Relaxed structures: Ti4Mo3

In Ti4Mo3, every Ti atom was replaced by Cr, Zr or Hf. Each began in the structure of Ti4Mo3, and the atoms and the lattice relaxed within its symmetry.

Cr4Mo3 (C2/m), relaxed in PBEsol (VASP):
{"group": "C2/m", "cell": {"a": 8.902, "b": 4.181, "c": 4.938, "beta": 96.06}, "sites": [["Cr", "4i", 0.0708, 0.5, 0.2818], ["Cr", "4i", 0.2126, 0.5, 0.862], ["Mo", "2a", 0, 0, 0], ["Mo", "4i", 0.1459, 0, 0.573]]}

Zr4Mo3 (C2/m), relaxed in PBEsol (VASP):
{"group": "C2/m", "cell": {"a": 10.122, "b": 4.678, "c": 5.553, "beta": 96.79}, "sites": [["Mo", "2a", 0, 0, 0], ["Mo", "4i", 0.1258, 0, 0.5846], ["Zr", "4i", 0.0762, 0.5, 0.2824], ["Zr", "4i", 0.2233, 0.5, 0.8311]]}

Hf4Mo3 (C2/m), relaxed in PBEsol (VASP):
{"group": "C2/m", "cell": {"a": 10.02, "b": 4.661, "c": 5.509, "beta": 96.7}, "sites": [["Hf", "4i", 0.0776, 0.5, 0.2831], ["Hf", "4i", 0.2248, 0.5, 0.8289], ["Mo", "2a", 0, 0, 0], ["Mo", "4i", 0.1281, 0, 0.5869]]}

Cr4Mo3 (C2/m), held on the lattice of Ti4Mo3, relaxed in r2SCAN (VASP):
{"group": "C2/m", "cell": {"a": 9.625, "b": 4.47, "c": 5.285, "beta": 96.72}, "sites": [["Cr", "4i", 0.0736, 0.5, 0.2796], ["Cr", "4i", 0.2124, 0.5, 0.8605], ["Mo", "2a", 0, 0, 0], ["Mo", "4i", 0.1456, 0, 0.5743]]}

Cr4Mo3 (C2/m), held on the lattice of Ti4Mo3, relaxed in PBEsol (VASP):
{"group": "C2/m", "cell": {"a": 9.533, "b": 4.413, "c": 5.234, "beta": 96.54}, "sites": [["Cr", "4i", 0.0733, 0.5, 0.281], ["Cr", "4i", 0.2132, 0.5, 0.8594], ["Mo", "2a", 0, 0, 0], ["Mo", "4i", 0.1449, 0, 0.5744]]}
